Relaxed structures: GaAs0.25Sb0.75/In0.0625Al0.9375As on InP(001)

Each layer is strained to the substrate's lattice, and an alloy is one quasirandom cell.

A superlattice of the two layers (Al22As30Ga24In2Sb18), relaxed in r2SCAN:
96
Lattice="8.3226 0 0 0 8.3226 0 0 0 34.7685" pbc="T T T"
Ga 0.004 4.167 0.679
Ga 4.072 0.024 0.814
Ga 4.154 4.139 0.769
Ga 0.076 8.318 0.759
As 2.05 0.022 2.258
Sb 6.26 0.012 2.279
Sb 6.273 4.146 2.282
Sb 2.046 4.158 2.284
Ga 2.07 6.353 3.717
Ga 1.989 1.993 3.773
Ga 6.246 6.243 3.815
Ga 6.35 2.076 3.868
As 0.027 2.061 5.295
Sb 4.149 2.065 5.285
Sb 0.021 6.258 5.341
Sb 4.135 6.261 5.336
Ga 0.002 0.118 6.799
Ga 0.017 4.041 6.783
Ga 4.162 0.031 6.89
Ga 4.143 4.133 6.863
Sb 2.059 0.061 8.407
Sb 6.266 0.06 8.406
Sb 2.06 4.1 8.414
Sb 6.259 4.11 8.408
Ga 2.061 6.246 9.872
Ga 6.261 6.262 9.898
Ga 2.077 2.076 10.075
Ga 6.244 2.066 10.083
As 4.146 2.052 11.448
Sb 4.146 6.269 11.443
As 0.013 2.062 11.465
Sb 0.016 6.264 11.461
Ga 4.161 4.046 12.857
Ga 0.001 4.063 12.877
Ga 0.081 0.103 12.971
Ga 4.073 0.118 12.984
Sb 2.089 4.126 14.421
Sb 6.235 4.101 14.431
As 2.065 0.083 14.452
Sb 6.251 0.067 14.473
Ga 2.1 6.348 15.828
Ga 6.211 6.232 15.924
Ga 2.022 2.028 15.998
Ga 6.326 2.1 16.105
Sb 0.022 6.168 17.395
As 0.037 2.159 17.473
Sb 4.131 6.265 17.498
Sb 4.145 2.06 17.558
In 0.001 0.061 19.026
Al 0.028 4.079 19.006
Al 4.136 4.171 19.104
Al 4.16 8.312 19.153
As 6.266 4.149 20.413
As 6.179 0.001 20.545
As 2.057 4.147 20.462
As 2.145 0 20.552
Al 6.233 2.1 21.844
Al 2.071 6.22 21.847
Al 6.254 6.213 21.829
Al 2.09 2.09 21.862
As 4.166 2.091 23.212
As 8.319 2.081 23.202
As 4.166 6.223 23.185
As 8.32 6.234 23.207
Al 0 4.156 24.567
Al 4.163 4.163 24.553
Al 4.165 8.313 24.552
Al 8.32 8.321 24.565
As 2.095 4.16 25.905
As 6.228 4.159 25.906
As 2.084 8.319 25.927
As 6.239 8.318 25.928
Al 2.098 2.094 27.276
Al 6.226 2.092 27.272
Al 2.097 6.224 27.276
Al 6.227 6.225 27.273
As 8.32 2.177 28.585
As 8.32 6.141 28.582
As 4.165 2.081 28.664
As 4.165 6.237 28.662
Al 4.169 4.16 30.038
Al 8.314 4.162 30.043
Al 4.162 8.32 30.028
In 8.322 8.318 30.041
As 2.085 4.163 31.396
As 6.236 4.163 31.437
As 2.188 8.318 31.482
As 6.135 8.319 31.489
Al 2.098 2.097 32.775
Al 6.22 2.078 32.809
Al 2.109 6.223 32.79
Al 6.212 6.244 32.824
As 0.015 2.063 34.114
As 0.017 6.261 34.11
As 4.14 2.083 34.165
As 4.142 6.239 34.206
